Relaxed point defects in Ca6SiO8 (Fm-3m)

Each is one defect in a periodic cell, named by the atoms that it adds and removes. Nearby atoms may have rearranged, and its site needn't be the most stable one. Unless it was free, the lattice is the bulk crystal's, which may come from another functional.

One interstitial Si atom (Ca36O48Si7, charge +4), loosely relaxed in r2SCAN:
91
Lattice="9.3233 -4.6616 4.6616 9.3233 4.6616 -4.6616 4.6616 9.3233 4.6616" pbc="T T T"
Ca 4.67 2.373 -2.296
Ca 9.334 2.383 -2.284
Ca 13.985 2.377 -2.286
Ca 11.654 4.663 -2.283
Ca 9.328 6.95 -2.291
O 11.657 7.007 -2.348
Ca 11.627 9.31 -2.299
O 9.346 4.664 -1.743
O 7.536 0.008 -0.008
O 16.898 -0.006 0.006
Ca 2.303 2.295 0.011
Ca 7 2.332 0.004
Ca 16.309 2.345 0.007
Ca 11.656 2.381 0
O 14.001 2.784 0
O 4.658 2.89 -0.002
O 9.343 2.918 -0.002
O 7.347 4.663 -0.003
Si 9.04 4.662 -0.002
O 12.184 4.662 -0.003
Si 14.005 4.661 -0.002
O 15.875 4.662 -0.004
O 9.342 6.407 -0.004
O 13.999 6.544 -0.007
Ca 11.654 6.941 -0.003
O 11.107 9.322 0.005
Ca 11.698 11.683 0.006
O 13.997 12.209 0.005
O 9.347 4.661 1.738
O 9.312 0.019 1.754
O 4.659 4.661 1.771
O 9.335 9.315 1.774
O 14.002 4.659 1.875
O 18.633 9.325 2.016
Ca 9.321 -2.314 2.34
Ca 6.983 0.009 2.338
Ca 11.625 0.015 2.285
Ca 16.321 0.008 2.331
Ca 4.664 2.319 2.339
O 6.992 2.334 2.327
O 11.658 2.318 2.343
Ca 13.987 2.344 2.315
O 16.318 2.331 2.328
Ca 9.325 2.374 2.284
Ca 6.999 4.657 2.326
Ca 11.658 4.661 2.279
Ca 16.31 4.653 2.313
Ca 9.333 6.944 2.277
Ca 13.983 6.945 2.281
Ca 4.667 6.954 2.286
O 6.984 7.002 2.333
O 11.658 7.008 2.343
O 16.327 6.998 2.339
Ca 18.641 6.98 2.31
Ca 7.037 9.317 2.299
Ca 11.662 9.319 2.321
O 16.321 11.64 2.315
O 11.647 11.651 2.32
Ca 16.271 9.33 2.355
O 4.675 0.004 2.777
O 13.982 0.002 2.888
O 18.654 4.65 2.906
O 13.971 9.347 2.892
Ca 11.625 2.373 4.646
O 9.312 2.907 4.639
O 7.537 4.666 4.649
O 9.31 6.428 4.635
O 9.331 -2.907 4.671
O 11.954 0.002 4.657
Si 13.67 0.001 4.659
O 13.983 1.771 4.657
Ca 6.984 2.321 4.652
Ca 16.321 2.328 4.652
O 11.076 4.666 4.655
O 16.897 4.653 4.664
Si 18.665 4.973 4.67
O 18.657 6.686 4.664
Ca 7.001 6.998 4.666
Ca 11.608 6.964 4.653
Ca 16.307 6.984 4.654
O 13.971 7.306 4.656
Si 13.963 9.017 4.65
O 6.445 9.315 4.659
O 15.738 9.327 4.653
Si 9.302 4.671 4.968
O 11.654 2.333 6.991
Ca 11.645 4.668 6.997
O 11.668 6.983 6.985
O 16.318 6.993 6.989
O 13.995 4.655 7.295
Si 14.004 4.652 9.007

O in place of one Ca atom (Ca35O49Si6, charge -2), loosely relaxed in r2SCAN:
90
Lattice="9.3233 -4.6616 4.6616 9.3233 4.6616 -4.6616 4.6616 9.3233 4.6616" pbc="T T T"
O 9.324 4.577 -2.618
O 11.648 2.355 -2.353
O 7.007 2.364 -2.346
Ca 9.317 2.364 -2.252
Ca 13.973 2.384 -2.311
Ca 7.127 4.742 -2.25
O 11.767 6.997 -2.348
Ca 11.516 4.748 -2.246
O 9.316 4.438 -1.106
Ca 7.167 6.971 -0.101
Ca 11.493 6.983 -0.093
O 13.982 12.185 -0.116
O 9.318 1.781 0.032
Ca 7.017 2.388 -0.025
Ca 11.614 2.394 -0.023
O 4.641 2.807 -0.005
O 13.995 2.793 -0.011
O 6.457 4.682 0.02
O 12.184 4.683 0.02
Si 13.998 4.678 0
O 15.885 4.669 -0.015
O 14.011 6.545 -0.012
O 11.221 9.379 0.007
Ca 16.436 2.341 0.053
O 9.328 7.621 0.13
O 9.319 -0.021 1.882
O 4.623 4.668 1.871
O 14.014 4.679 1.873
O 9.333 9.414 1.97
Ca 6.981 0.009 2.32
Ca 11.66 0.004 2.314
Ca 4.658 2.338 2.317
O 7.015 2.348 2.311
Ca 9.316 2.336 2.322
Ca 13.98 2.336 2.317
O 16.197 2.335 2.312
O 11.62 2.352 2.308
Ca 16.423 4.601 2.316
Ca 20.862 4.601 2.314
Ca 6.977 4.684 2.313
Ca 11.663 4.684 2.312
O 7.001 6.998 2.301
O 11.645 7.002 2.306
Ca 13.981 6.988 2.275
O 16.318 7.015 2.306
Ca 18.642 7.038 2.342
Ca 11.652 9.35 2.301
Ca 16.299 9.349 2.315
Ca 13.989 -2.278 2.355
Ca 9.319 7.049 2.352
O 4.672 0.011 2.782
O 13.967 0.016 2.784
O 9.311 4.686 2.782
O 13.983 9.332 2.765
O 18.649 4.817 2.861
O 9.318 -2.919 4.414
O 12.068 0.008 4.643
Si 13.964 0.007 4.646
O 13.947 1.876 4.635
Ca 11.639 2.324 4.643
O 7.435 4.686 4.643
Si 9.302 4.688 4.638
O 11.177 4.684 4.633
Si 18.66 4.713 4.638
Ca 6.968 7.034 4.648
Ca 11.632 7.024 4.63
Ca 16.333 7.013 4.631
Ca 20.989 7.021 4.648
O 13.977 7.477 4.611
O 6.439 9.32 4.568
O 12.095 9.327 4.649
Si 13.979 9.325 4.643
O 15.869 9.33 4.643
O 21.516 9.322 4.564
Ca 11.527 -2.323 4.711
Ca 6.99 2.332 4.65
O 9.311 2.817 4.65
O 16.766 4.715 4.657
O 9.306 6.556 4.656
O 18.655 6.624 4.703
O 9.306 4.696 6.506
Ca 13.981 2.279 6.885
Ca 11.605 4.681 6.927
Ca 16.364 4.68 6.918
Ca 13.984 7.012 6.883
O 11.636 2.349 6.961
O 11.646 7.005 6.959
O 16.3 7.012 6.967
O 13.976 4.615 7.196
Si 13.979 4.66 8.927

O in place of one Ca atom (Ca35O49Si6, charge -4), loosely relaxed in r2SCAN:
90
Lattice="9.3233 -4.6616 4.6616 9.3233 4.6616 -4.6616 4.6616 9.3233 4.6616" pbc="T T T"
Si 9.301 4.441 -4.394
O 9.352 4.497 -2.723
Ca 11.621 4.707 -2.304
O 11.748 6.977 -2.316
Ca 14.03 2.337 -2.244
Ca 7.07 4.685 -2.239
O 13.983 12.052 -0.063
O 9.329 1.823 0.002
Ca 11.652 2.336 0.006
Ca 7.02 2.379 0.019
O 13.947 2.798 0.009
O 4.689 2.88 0.014
O 7.305 4.615 0.046
O 12.077 4.647 0.013
Si 14.003 4.634 0.023
O 15.788 4.655 0.004
O 13.974 6.538 0.007
Ca 7.069 6.901 -0.028
Ca 16.332 6.95 0.028
Ca 11.619 6.963 -0.046
Ca 16.833 2.446 0.157
O 9.351 7.381 0.163
Si 9.301 9.053 0.216
O 11.206 9.226 0.157
O 18.597 3.835 0.825
O 9.329 -0.039 1.835
O 4.69 4.646 1.779
O 13.947 4.651 1.859
O 9.321 9.382 1.929
Ca 16.831 4.499 2.214
Ca 20.419 4.511 2.207
Ca 11.656 -0.046 2.279
O 11.628 2.314 2.345
Ca 4.63 2.352 2.307
Ca 14.031 2.357 2.305
Ca 7.021 4.639 2.281
Ca 11.652 4.653 2.323
Ca 14.029 6.904 2.324
O 16.348 6.961 2.326
O 7.025 -2.33 2.359
O 11.606 -2.338 2.368
Ca 13.944 -2.263 2.384
Ca 7.009 -0.032 2.37
O 7.012 2.291 2.367
Ca 9.314 2.307 2.352
O 16.218 2.297 2.359
Ca 9.302 6.947 2.411
O 6.989 6.951 2.383
O 11.65 6.95 2.372
Ca 11.672 9.288 2.39
Ca 16.324 9.301 2.369
O 11.65 11.598 2.368
Ca 13.963 11.573 2.372
O 16.312 11.611 2.37
Ca 18.655 7.217 2.475
O 4.651 -0.009 2.782
O 9.329 4.656 2.836
O 13.99 9.301 2.75
O 13.991 0.003 2.912
O 18.658 5.171 3.397
O 9.335 -3.4 4.149
O 12.005 0.015 4.643
O 14 7.471 4.586
O 15.822 9.316 4.647
Si 13.705 -0.02 4.679
O 13.992 1.746 4.657
Ca 11.659 2.381 4.703
O 9.33 2.823 4.698
O 7.451 4.639 4.687
Si 9.339 4.656 4.688
O 11.16 4.674 4.667
O 9.328 6.57 4.683
Ca 7.011 6.932 4.693
Ca 16.435 6.911 4.658
Ca 20.799 6.938 4.685
Ca 11.662 6.952 4.682
O 12.112 9.296 4.681
Si 14.001 9.293 4.664
Ca 11.095 -2.209 4.809
O 16.825 4.551 4.822
O 18.586 7.552 4.806
O 6.544 9.165 4.757
O 21.486 9.163 4.77
O 13.925 4.516 6.429
O 9.339 4.736 6.51
Ca 13.993 6.848 6.768
Ca 13.944 2.277 6.922
O 11.605 2.291 6.995
Ca 16.137 4.634 7.046
Ca 11.775 4.662 7.071

O in place of one Ca atom (Ca35O49Si6, charge -1, atomic moments summing to 0.9 μB), loosely relaxed in r2SCAN:
90
Lattice="9.3233 -4.6616 4.6616 9.3233 4.6616 -4.6616 4.6616 9.3233 4.6616" pbc="T T T"
O 11.773 6.976 -2.378
Ca 11.647 4.73 -2.311
O 9.32 4.501 -1.794
O 9.323 5.368 -0.749
Ca 7.19 6.935 -0.127
Ca 11.461 6.937 -0.126
O 9.318 1.839 -0.032
Ca 6.975 2.339 -0.041
Ca 11.659 2.343 -0.038
Ca 16.431 2.361 0.039
O 4.628 2.801 -0.023
O 14.01 2.784 -0.033
O 6.472 4.64 -0.011
O 12.169 4.636 -0.019
Si 13.995 4.665 -0.014
O 15.88 4.666 -0.038
O 13.99 6.521 -0.037
O 11.223 9.379 -0.002
O 13.985 12.207 -0.028
O 9.325 7.667 0.153
O 9.317 -0.002 1.839
O 14.003 4.669 1.848
O 4.636 4.661 1.856
O 9.326 9.41 1.975
Ca 13.973 6.978 2.249
Ca 4.67 -2.307 2.336
Ca 13.967 -2.296 2.349
Ca 6.979 0.005 2.299
Ca 11.66 0.001 2.302
Ca 4.663 2.35 2.312
O 7.011 2.339 2.293
Ca 9.317 2.336 2.297
O 11.624 2.341 2.294
O 16.189 2.318 2.286
Ca 13.972 2.353 2.315
Ca 16.42 4.6 2.313
Ca 20.86 4.591 2.314
Ca 6.99 4.672 2.286
Ca 11.656 4.676 2.285
O 6.997 6.994 2.304
O 11.637 6.988 2.291
O 16.315 7.009 2.29
Ca 18.639 7.025 2.318
Ca 11.635 9.317 2.278
Ca 16.32 9.326 2.301
Ca 13.979 11.565 2.32
O 11.673 11.678 2.295
O 16.303 11.669 2.286
Ca 16.313 0.063 2.352
Ca 9.32 7.035 2.352
O 4.669 -0.006 2.747
O 13.984 9.324 2.738
O 13.969 0.007 2.757
O 9.316 4.679 2.773
O 18.646 4.822 2.854
O 9.32 -2.929 4.434
O 12.076 0.01 4.633
Si 13.966 0 4.642
O 13.97 1.856 4.629
Ca 6.987 2.323 4.634
Ca 11.646 2.323 4.633
O 9.315 2.811 4.632
O 7.441 4.677 4.632
Si 9.314 4.672 4.623
O 11.185 4.676 4.629
Si 18.649 4.746 4.63
Ca 6.997 7.002 4.632
Ca 11.642 7.007 4.614
Ca 16.314 6.999 4.614
Ca 20.969 6.994 4.633
O 13.973 7.474 4.597
O 6.414 9.309 4.636
O 12.11 9.324 4.622
Si 13.978 9.328 4.625
O 15.853 9.329 4.623
O 21.546 9.312 4.632
Ca 11.536 -2.304 4.695
O 16.753 4.718 4.656
O 9.315 6.55 4.654
O 18.647 6.615 4.694
O 9.312 4.685 6.501
Ca 13.987 2.261 6.883
Ca 11.606 4.676 6.929
Ca 16.36 4.666 6.909
Ca 13.982 7.014 6.872
O 11.648 2.354 6.963
O 11.661 6.992 6.953
O 16.286 6.999 6.962
O 13.976 4.602 7.203
Si 13.982 4.666 8.913

O in place of one Ca atom (Ca35O49Si6, charge -3, atomic moments summing to 0.8 μB), loosely relaxed in r2SCAN:
90
Lattice="9.3233 -4.6616 4.6616 9.3233 4.6616 -4.6616 4.6616 9.3233 4.6616" pbc="T T T"
Si 9.317 4.485 -4.347
O 9.354 4.503 -2.675
O 6.99 2.286 -2.286
O 11.66 2.297 -2.286
Ca 14.018 2.325 -2.256
Ca 11.614 4.695 -2.271
O 11.759 6.979 -2.312
Ca 7.082 4.689 -2.209
O 13.993 4.645 -1.833
O 7.426 -0.007 0.015
Si 9.324 -0.002 0.002
O 11.184 0.007 0.008
O 9.331 1.859 -0.011
Ca 11.663 2.317 0.033
Ca 7.011 2.364 0.031
O 13.99 2.783 0.037
O 4.653 2.87 0.033
O 12.111 4.632 0.047
Si 14.001 4.639 0.047
O 13.969 6.532 0.033
Ca 7.093 6.892 -0.021
Ca 11.593 6.927 -0.033
Ca 16.323 6.973 0.046
O 13.985 12.094 -0.038
Ca 16.585 2.368 0.107
O 7.2 4.613 0.069
O 15.803 4.672 0.056
O 9.349 7.364 0.148
Si 9.319 9.046 0.079
O 11.175 9.284 0.083
O 9.316 0.035 1.793
O 4.642 4.644 1.844
O 9.322 9.373 1.847
O 13.98 4.646 1.918
Ca 13.954 -2.272 2.344
Ca 4.666 2.302 2.332
Ca 13.998 2.306 2.34
Ca 9.313 2.353 2.333
Ca 7.006 4.648 2.304
Ca 16.495 4.565 2.336
O 6.987 -2.346 2.371
O 11.639 -2.345 2.387
Ca 7.067 -0.041 2.441
Ca 11.577 -0.041 2.368
O 7 2.296 2.385
O 11.638 2.313 2.375
O 16.212 2.312 2.36
Ca 20.805 4.586 2.363
Ca 11.659 4.651 2.36
Ca 14.001 6.945 2.351
O 6.996 6.97 2.381
Ca 9.306 6.973 2.411
O 11.649 6.966 2.368
O 16.319 6.955 2.357
Ca 11.649 9.297 2.371
Ca 16.348 9.29 2.391
Ca 13.973 11.576 2.383
Ca 18.655 7.102 2.463
O 13.987 9.299 2.77
O 13.956 -0.008 2.922
O 9.326 4.661 2.853
O 18.667 4.869 3.08
O 9.329 -3.296 4.323
O 9.261 -1.04 4.392
O 13.989 7.494 4.636
O 12.004 0.02 4.707
Si 13.72 -0.025 4.703
O 13.998 1.736 4.68
Ca 11.648 2.376 4.722
O 9.324 2.784 4.698
O 7.447 4.644 4.699
O 16.858 4.624 4.725
Si 9.331 4.657 4.701
O 11.164 4.663 4.681
O 9.328 6.558 4.704
Ca 7.014 6.953 4.701
Ca 11.68 6.965 4.712
Ca 16.369 6.982 4.702
Ca 20.857 6.999 4.71
O 18.613 7.374 4.739
O 6.535 9.196 4.744
Ca 11.309 -2.28 4.761
O 21.49 9.203 4.765
O 13.957 4.578 6.487
O 9.334 4.69 6.523
Ca 13.981 2.345 6.926
Ca 13.982 6.978 6.934
O 11.647 2.291 7.029
Ca 11.76 4.659 7.038
Ca 16.177 4.652 6.994

O in place of one Si atom (Ca36O49Si5, charge -2, atomic moments summing to 1.7 μB), loosely relaxed in r2SCAN:
90
Lattice="9.3233 -4.6616 4.6616 9.3233 4.6616 -4.6616 4.6616 9.3233 4.6616" pbc="T T T"
Ca 9.301 2.341 -2.342
Ca 11.631 4.657 -2.276
O 11.634 6.983 -2.336
Ca 11.641 9.327 -2.316
O 9.322 4.656 -2.021
O 13.976 4.664 -1.843
O 1.49 0 0
O 7.409 -0.002 0.001
O 9.309 1.84 0.009
Ca 6.993 2.35 -0.013
Ca 11.622 2.332 -0.007
Ca 16.286 2.295 -0.005
O 4.651 2.807 -0.007
O 13.948 2.818 0.006
O 6.503 4.661 0.007
O 12.113 4.673 0.022
Si 13.969 4.661 0.007
O 15.811 4.677 0.01
O 13.957 6.552 0.006
Ca 11.607 6.99 -0.006
Ca 16.294 6.986 -0.004
O 9.298 7.468 0.012
O 11.162 9.315 -0.002
O 13.982 11.345 0.004
O 9.304 0.003 1.844
O 4.636 4.647 1.85
O 13.968 4.665 1.893
O 9.313 9.328 1.852
Ca 6.993 -0.008 2.347
Ca 11.618 -0.005 2.342
Ca 16.288 -0.008 2.294
Ca 4.629 2.3 2.3
O 6.97 2.329 2.329
Ca 9.298 2.329 2.339
O 11.628 2.331 2.324
Ca 13.97 2.301 2.307
O 16.287 2.334 2.334
Ca 18.619 2.324 2.323
Ca 16.327 4.646 2.311
Ca 6.943 4.666 2.333
Ca 11.632 4.661 2.335
O 6.98 6.994 2.336
O 11.635 6.988 2.329
Ca 13.962 6.982 2.329
O 16.294 6.992 2.326
Ca 11.655 9.328 2.311
Ca 16.283 9.324 2.326
O 11.634 11.64 2.338
O 16.304 11.652 2.328
Ca 18.627 11.651 2.332
Ca 9.297 7.022 2.359
Ca 18.638 7.016 2.358
O 13.948 -0.006 2.804
O 9.294 4.652 2.767
O 18.635 4.673 2.804
O 13.971 9.312 2.819
O 13.973 1.854 4.649
O 7.453 4.636 4.648
O 11.15 4.65 4.643
O 16.761 4.655 4.645
Ca 11.624 -2.275 4.662
O 9.307 -2.025 4.659
O 12.101 0.013 4.667
Si 13.969 0.001 4.656
Ca 11.667 2.35 4.668
Ca 16.301 2.316 4.653
O 9.306 2.765 4.655
Si 9.308 4.651 4.658
Si 18.628 4.663 4.657
O 9.313 6.502 4.657
O 18.61 6.515 4.664
Ca 6.968 6.934 4.66
Ca 11.654 6.974 4.664
Ca 16.28 6.978 4.662
Ca 20.948 7.027 4.661
O 13.966 7.477 4.656
O 7.604 9.315 4.666
Si 13.961 9.32 4.662
O 15.869 9.32 4.661
O 20.758 9.331 4.652
O 9.285 4.654 6.501
O 13.966 4.662 6.682
Ca 16.283 4.656 6.932
O 11.632 2.323 6.982
Ca 13.966 2.337 6.997
Ca 11.623 4.661 7.025
O 11.626 7.003 6.977
Ca 13.96 6.974 7.007
O 16.296 6.986 6.995
Ca 18.629 6.988 6.993

O in place of one Si atom (Ca36O49Si5, charge -4), loosely relaxed in r2SCAN:
90
Lattice="9.3233 -4.6616 4.6616 9.3233 4.6616 -4.6616 4.6616 9.3233 4.6616" pbc="T T T"
O 9.322 4.662 -2.956
Ca 11.647 4.657 -2.409
O 11.658 6.988 -2.343
O 9.368 4.643 -1.439
O 9.325 1.824 -0.02
Ca 16.357 2.277 -0.026
Ca 7.026 2.369 -0.042
Ca 11.618 2.363 -0.043
O 4.676 2.802 -0.037
O 13.972 2.823 -0.02
O 6.504 4.664 -0.012
O 12.165 4.676 0.004
Si 13.988 4.66 -0.027
O 15.819 4.685 -0.011
O 13.98 6.566 -0.022
Ca 11.597 6.957 -0.045
O 9.314 7.484 -0.009
O 11.181 9.306 -0.033
O 13.997 11.344 -0.036
O 9.322 0.005 1.809
O 4.651 4.639 1.826
O 9.344 9.334 1.829
O 13.999 4.666 1.891
Ca 7.024 -0.021 2.332
Ca 11.625 -0.02 2.339
Ca 16.326 -0.005 2.267
Ca 4.644 2.291 2.251
O 6.994 2.325 2.307
Ca 9.324 2.33 2.312
O 11.653 2.332 2.298
Ca 14.003 2.283 2.263
O 16.314 2.328 2.315
Ca 18.648 2.318 2.264
Ca 16.364 4.638 2.28
Ca 6.939 4.682 2.334
Ca 11.659 4.66 2.31
O 7.007 6.978 2.294
Ca 9.304 7.046 2.349
O 11.656 6.989 2.307
Ca 13.987 6.987 2.295
O 16.316 6.993 2.301
Ca 11.682 9.339 2.264
Ca 16.289 9.337 2.275
O 11.659 11.649 2.32
O 16.328 11.644 2.32
Ca 13.988 11.674 2.251
Ca 18.667 7.025 2.352
O 9.318 4.653 2.722
O 4.677 0.002 2.79
O 13.972 -0.01 2.772
O 18.656 4.674 2.772
O 13.987 9.315 2.788
Ca 11.608 -2.371 4.633
O 9.312 -2.014 4.621
O 12.133 0.012 4.637
Si 13.983 -0.005 4.634
O 13.992 1.853 4.614
Ca 6.995 2.326 4.636
Ca 16.318 2.326 4.637
O 9.331 2.75 4.626
O 7.49 4.632 4.618
O 11.161 4.644 4.608
Si 9.323 4.66 4.635
O 16.791 4.658 4.616
Si 18.649 4.663 4.637
O 9.338 6.494 4.63
O 18.635 6.511 4.641
Ca 6.955 7.043 4.635
Ca 21.023 7.029 4.636
O 13.983 7.483 4.62
O 7.302 9.321 4.622
O 12.081 9.319 4.633
Si 13.986 9.321 4.634
O 15.89 9.321 4.63
O 20.666 9.322 4.622
Ca 11.703 2.351 4.654
Ca 11.682 6.966 4.652
Ca 16.29 6.956 4.652
O 9.306 4.65 6.47
O 13.976 4.665 6.738
O 11.636 7.005 6.949
O 16.324 7.005 6.95
Ca 11.66 -0.002 6.97
O 11.642 2.318 6.953
Ca 13.986 2.364 7
Ca 11.685 4.658 7.008
Ca 16.284 4.661 6.997
Ca 9.327 6.982 6.972
Ca 13.985 6.952 7.012
Ca 18.645 6.985 6.968

O in place of one Si atom (Ca36O49Si5, charge -6), loosely relaxed in r2SCAN:
90
Lattice="9.3233 -4.6616 4.6616 9.3233 4.6616 -4.6616 4.6616 9.3233 4.6616" pbc="T T T"
Ca 7.12 4.645 -2.368
Ca 11.692 4.644 -2.354
Ca 9.375 6.946 -2.383
Ca 9.386 2.354 -2.346
O 11.711 7.001 -2.325
Ca 14.041 2.255 -2.228
O 9.403 4.657 -2.064
O 9.307 1.834 -0.009
Ca 11.813 2.168 0.008
Ca 2.361 2.321 -0.026
Ca 16.436 2.273 -0.014
Ca 7.046 2.371 -0.014
O 4.74 2.755 0.043
O 14.132 3.007 -0.045
Si 4.733 4.649 0.043
O 12.21 4.699 0.01
Si 14.057 4.725 -0.01
O 15.945 4.775 0.002
O 14.03 6.6 -0.002
Ca 11.642 6.957 -0.029
O 9.348 7.467 0.005
Si 9.36 9.319 -0.018
O 11.226 9.289 -0.023
O 14.071 11.376 0.001
Ca 11.787 11.675 -0.008
O 6.639 4.659 0.098
O 13.282 0.581 0.529
O 9.299 -0.015 1.834
O 9.371 9.326 1.844
O 4.708 4.64 1.883
O 14.055 4.717 1.889
Ca 11.83 0.003 2.146
Ca 14.034 2.068 2.072
Ca 14.039 -2.262 2.271
Ca 4.695 2.308 2.297
O 7.046 2.335 2.34
Ca 9.382 2.295 2.307
O 16.359 2.319 2.316
Ca 11.74 4.629 2.305
Ca 16.37 4.628 2.296
Ca 2.367 4.655 2.309
O 7.059 6.984 2.324
Ca 9.344 7.015 2.348
O 11.67 6.977 2.315
Ca 14.013 7.01 2.33
O 16.369 7.001 2.334
Ca 11.679 9.336 2.281
O 11.691 11.637 2.33
O 16.395 11.622 2.347
Ca 9.381 -2.345 2.354
Ca 7.039 -0.017 2.362
O 11.669 2.355 2.351
Ca 7.011 4.678 2.378
Ca 4.724 7.031 2.37
Ca 18.723 7.025 2.376
Ca 7.016 9.332 2.357
Ca 16.369 9.33 2.382
O 13.927 9.3 2.733
O 4.738 0.062 2.777
O 9.366 4.647 2.764
O 18.694 4.665 2.787
O 14.133 -0.07 2.976
Ca 11.782 2.323 4.643
Ca 16.322 2.33 4.64
O 9.386 2.746 4.648
O 11.222 4.635 4.622
O 16.833 4.659 4.628
O 18.694 6.48 4.647
O 13.918 7.389 4.628
O 15.626 9.219 4.572
O 12.077 9.304 4.644
Si 13.924 9.296 4.636
O 21.057 9.293 4.639
O 9.383 -2.074 4.653
O 12.197 0 4.673
O 14.057 1.839 4.683
Ca 7.061 2.357 4.667
O 7.542 4.636 4.669
Si 9.387 4.646 4.659
O 9.382 6.494 4.659
Ca 11.681 6.943 4.673
Ca 7.028 7.031 4.68
Ca 16.337 6.99 4.663
O 7.267 9.321 4.657
O 9.389 4.631 6.474
O 14.056 4.661 6.715
O 11.699 2.308 6.971
Ca 11.787 4.646 7.021
O 11.68 6.99 6.979
O 16.384 7.003 6.954

O in place of one Si atom (Ca36O49Si5, charge -3, atomic moments summing to 0.8 μB), loosely relaxed in r2SCAN:
90
Lattice="9.3233 -4.6616 4.6616 9.3233 4.6616 -4.6616 4.6616 9.3233 4.6616" pbc="T T T"
Ca 11.605 4.653 -2.308
O 11.643 6.982 -2.337
O 9.306 4.648 -2.026
O 13.974 4.666 -1.837
O 9.305 1.837 0.008
Ca 11.609 2.342 -0.01
Ca 16.301 2.289 -0.004
Ca 6.998 2.363 -0.016
O 4.65 2.81 -0.007
O 13.944 2.822 0.005
O 6.496 4.665 0.015
O 12.113 4.673 0.019
Si 13.964 4.662 0.004
O 15.8 4.686 0.013
O 13.952 6.562 0.007
Ca 11.59 6.976 -0.016
Ca 16.29 6.992 -0.001
O 9.292 7.465 0.01
O 11.157 9.304 -0.007
O 13.966 11.339 0.01
O 9.3 0.007 1.838
O 9.313 9.327 1.848
O 4.631 4.647 1.854
O 13.965 4.667 1.897
Ca 16.306 -0.006 2.296
Ca 4.627 2.297 2.29
O 6.971 2.326 2.331
Ca 9.3 2.332 2.336
O 11.63 2.33 2.327
Ca 13.978 2.292 2.302
O 16.285 2.336 2.335
Ca 18.624 2.3 2.299
Ca 16.337 4.64 2.304
Ca 6.929 4.674 2.345
Ca 11.628 4.659 2.328
Ca 20.96 4.664 2.339
O 6.981 6.995 2.337
O 11.633 6.988 2.332
Ca 13.962 6.983 2.326
O 16.292 6.993 2.328
Ca 11.66 9.336 2.295
Ca 16.271 9.33 2.315
O 11.624 11.638 2.343
O 16.309 11.646 2.336
Ca 13.96 11.679 2.296
Ca 18.625 11.653 2.328
Ca 9.297 -2.357 2.359
Ca 6.997 -0.016 2.356
Ca 11.61 -0.012 2.353
Ca 9.288 7.029 2.361
Ca 18.639 7.018 2.367
O 13.945 -0.006 2.808
O 9.29 4.652 2.758
O 18.632 4.67 2.807
O 13.966 9.311 2.823
O 9.289 -2.025 4.648
O 7.451 4.639 4.648
O 11.14 4.646 4.635
O 16.759 4.655 4.645
Ca 11.603 -2.302 4.655
O 12.098 0.013 4.665
Si 13.964 0 4.661
O 13.97 1.852 4.65
Ca 16.298 2.318 4.655
Ca 11.675 2.353 4.68
O 9.304 2.761 4.653
Si 9.302 4.655 4.658
Si 18.627 4.659 4.657
O 9.311 6.494 4.653
O 18.607 6.512 4.664
Ca 6.939 6.968 4.667
Ca 11.658 6.964 4.674
Ca 16.272 6.968 4.669
Ca 20.971 7.021 4.664
O 13.962 7.481 4.653
O 6.292 9.326 4.656
O 7.766 9.314 4.667
O 12.062 9.321 4.661
Si 13.957 9.321 4.661
O 15.869 9.321 4.66
O 20.747 9.322 4.66
O 9.282 4.653 6.498
O 13.954 4.671 6.689
O 11.623 2.323 6.984
Ca 13.962 2.353 7.026
Ca 11.636 4.661 7.033
Ca 16.269 4.665 6.958
O 11.614 7.005 6.977
O 16.301 6.994 6.987
Ca 18.626 6.991 6.991

O in place of one Si atom (Ca36O49Si5, charge -5, atomic moments summing to 0.9 μB), loosely relaxed in r2SCAN:
90
Lattice="9.3233 -4.6616 4.6616 9.3233 4.6616 -4.6616 4.6616 9.3233 4.6616" pbc="T T T"
Ca 11.678 4.649 -2.378
Ca 7.131 4.652 -2.36
Ca 9.387 6.942 -2.383
Ca 14.045 2.274 -2.264
O 11.727 7.001 -2.322
O 9.403 4.655 -2.085
O 16.214 0.004 0.003
O 9.334 1.845 0.002
Ca 2.348 2.303 -0.019
Ca 11.759 2.257 -0.013
Ca 16.449 2.289 -0.004
Ca 7.059 2.375 -0.019
O 4.739 2.78 0.012
O 14.1 2.93 -0.013
Si 4.729 4.655 0.009
O 12.207 4.671 0.016
Si 14.056 4.69 -0.004
O 15.916 4.738 0.014
O 14.03 6.577 0.006
Ca 7.015 6.997 -0.012
Ca 11.651 6.951 -0.028
O 9.359 7.465 0.007
Si 9.375 9.315 -0.011
O 11.238 9.289 -0.018
O 14.056 11.404 -0.001
Ca 11.775 11.689 -0.004
O 6.61 4.664 0.056
O 13.134 0.366 0.259
O 9.386 9.323 1.85
O 9.323 -0.005 1.85
O 4.705 4.647 1.856
O 14.051 4.686 1.905
Ca 11.78 -0.013 2.23
Ca 14.046 2.154 2.163
Ca 4.699 2.299 2.284
O 7.046 2.331 2.338
Ca 9.382 2.31 2.32
O 11.696 2.337 2.33
O 16.355 2.334 2.331
Ca 11.73 4.64 2.314
Ca 16.388 4.635 2.311
Ca 2.375 4.655 2.312
O 7.065 6.977 2.318
O 11.691 6.98 2.323
Ca 14.029 7.004 2.335
O 16.372 7.002 2.338
Ca 11.707 9.338 2.278
O 11.7 11.635 2.337
O 16.398 11.628 2.346
Ca 14.052 11.685 2.293
Ca 9.388 -2.367 2.368
Ca 7.053 -0.019 2.369
Ca 7.003 4.68 2.366
Ca 4.724 7.037 2.374
Ca 9.352 7.024 2.354
Ca 18.727 7.024 2.377
Ca 7.007 9.326 2.366
Ca 16.4 9.338 2.39
O 4.737 0.031 2.802
O 9.369 4.647 2.757
O 18.702 4.662 2.793
O 13.969 9.305 2.78
O 14.099 -0.04 2.896
O 12.192 0.005 4.647
O 14.052 1.85 4.646
O 9.388 2.742 4.644
O 11.226 4.637 4.618
O 16.843 4.66 4.64
O 13.956 7.433 4.643
O 15.688 9.24 4.608
O 9.383 -2.088 4.657
Ca 7.055 2.35 4.67
Ca 11.771 2.336 4.657
O 7.543 4.635 4.662
Si 9.387 4.651 4.655
O 9.388 6.495 4.654
O 18.71 6.477 4.654
Ca 11.701 6.948 4.679
Ca 7.014 7.034 4.669
Ca 16.37 6.99 4.675
O 7.273 9.32 4.656
O 12.089 9.317 4.657
Si 13.934 9.314 4.657
O 9.397 4.634 6.464
O 14.042 4.662 6.741
O 11.699 2.313 6.972
Ca 11.774 4.654 7.037
O 11.686 7 6.978
O 16.391 7.007 6.961
Ca 18.709 7.025 6.955
